Relaxed crystal structures

BaCaPrBiO6 (P-1), relaxed in r2SCAN+rVV10:
{"group": "P-1", "cell": {"a": 5.994, "b": 6.087, "c": 8.626, "alpha": 89.88, "beta": 89.66, "gamma": 89.95}, "sites": [["Ba", "2i", 0.0069, 0.5372, 0.2496], ["Ca", "2i", 0.4965, 0.0361, 0.2476], ["Pr", "1a", 0, 0, 0], ["Pr", "1h", 0.5, 0.5, 0.5], ["Bi", "1b", 0, 0, 0.5], ["Bi", "1e", 0.5, 0.5, 0], ["O", "2i", 0.1148, 0.0041, 0.7339], ["O", "2i", 0.1812, 0.2868, 0.4639], ["O", "2i", 0.2092, 0.3175, 0.0263], ["O", "2i", 0.2895, 0.8214, 0.4328], ["O", "2i", 0.3288, 0.7946, 0.0635], ["O", "2i", 0.4324, 0.5742, 0.7654]]}

SrCaLaBiO6 (Pc), relaxed in r2SCAN+rVV10:
{"group": "Pc", "cell": {"a": 5.828, "b": 6.048, "c": 10.204, "beta": 124.96}, "sites": [["Sr", "2a", 0, 0.202, 0], ["Ca", "2a", 0.2636, 0.2453, 0.7497], ["La", "2a", 0.5269, 0.3078, 0.4973], ["Bi", "2a", 0.7635, 0.2472, 0.2503], ["O", "2a", 0.1211, 0.2065, 0.4873], ["O", "2a", 0.4253, 0.2996, 0.0123], ["O", "2a", 0.5263, 0.0657, 0.3082], ["O", "2a", 0.6315, 0.4727, 0.8136], ["O", "2a", 0.8747, 0.0465, 0.6882], ["O", "2a", 0.9998, 0.4441, 0.2008]]}

SrCaLaBiO6 (Pc), relaxed in r2SCAN+rVV10:
{"group": "Pc", "cell": {"a": 5.85, "b": 6.131, "c": 10.322, "beta": 124.91}, "sites": [["Sr", "2a", 0, 0.2026, 0], ["La", "2a", 0.2574, 0.2562, 0.7445], ["Ca", "2a", 0.502, 0.2981, 0.4787], ["Bi", "2a", 0.764, 0.2417, 0.2511], ["O", "2a", 0.1271, 0.1849, 0.4826], ["O", "2a", 0.4279, 0.3211, 0.0199], ["O", "2a", 0.5304, 0.0588, 0.3097], ["O", "2a", 0.656, 0.4888, 0.8331], ["O", "2a", 0.8519, 0.0562, 0.6798], ["O", "2a", 1.0308, 0.4143, 0.2147]]}

Sr2NdBiO6 (P21/c), relaxed in r2SCAN+rVV10:
{"group": "P2_1/c", "cell": {"a": 5.941, "b": 6.115, "c": 10.344, "beta": 124.78}, "sites": [["Sr", "4e", 0.263, 0.0486, 0.7495], ["Nd", "2a", 0, 0, 0], ["Bi", "2d", 0.5, 0, 0.5], ["O", "4e", 0.161, 0.0415, 0.2648], ["O", "4e", 0.2671, 0.6905, 0.0521], ["O", "4e", 0.3731, 0.2163, 0.0583]]}

SrCaYBiO6 (P-1), relaxed in r2SCAN+rVV10:
{"group": "P-1", "cell": {"a": 5.768, "b": 5.949, "c": 8.28, "alpha": 90, "beta": 89.86, "gamma": 89.85}, "sites": [["Sr", "2i", 0.0106, 0.5509, 0.2491], ["Ca", "2i", 0.4857, 0.0494, 0.25], ["Y", "1a", 0, 0, 0], ["Y", "1h", 0.5, 0.5, 0.5], ["Bi", "1b", 0, 0, 0.5], ["Bi", "1e", 0.5, 0.5, 0], ["O", "2i", 0.1172, 0.0295, 0.7406], ["O", "2i", 0.1899, 0.2899, 0.447], ["O", "2i", 0.2049, 0.3072, 0.0455], ["O", "2i", 0.2946, 0.8093, 0.4379], ["O", "2i", 0.3159, 0.7953, 0.0631], ["O", "2i", 0.4054, 0.5584, 0.7588]]}

Sr2LuBiO6 (P21/c), relaxed in r2SCAN+rVV10:
{"group": "P2_1/c", "cell": {"a": 5.84, "b": 5.928, "c": 10.142, "beta": 125.08}, "sites": [["Sr", "4e", 0.2596, 0.0404, 0.7501], ["Lu", "2a", 0, 0, 0], ["Bi", "2d", 0.5, 0, 0.5], ["O", "4e", 0.1692, 0.0267, 0.2554], ["O", "4e", 0.2582, 0.704, 0.045], ["O", "4e", 0.3449, 0.2134, 0.0462]]}

Ba2LuBiO6 (R-3), relaxed in r2SCAN+rVV10:
{"group": "R-3", "cell": {"a": 6.018, "c": 14.664}, "sites": [["Ba", "6c", 0, 0, 0.2502], ["Lu", "3a", 0, 0, 0], ["Bi", "3b", 0, 0, 0.5], ["O", "18f", 0.0068, 0.4679, 0.2486]]}

NaBiO3 (R-3), relaxed in r2SCAN+rVV10:
{"group": "R-3", "cell": {"a": 5.57, "c": 15.706}, "sites": [["Na", "6c", 0, 0, 0.139], ["Bi", "6c", 0, 0, 0.3439], ["O", "18f", 0.0176, 0.3864, 0.9246]]}
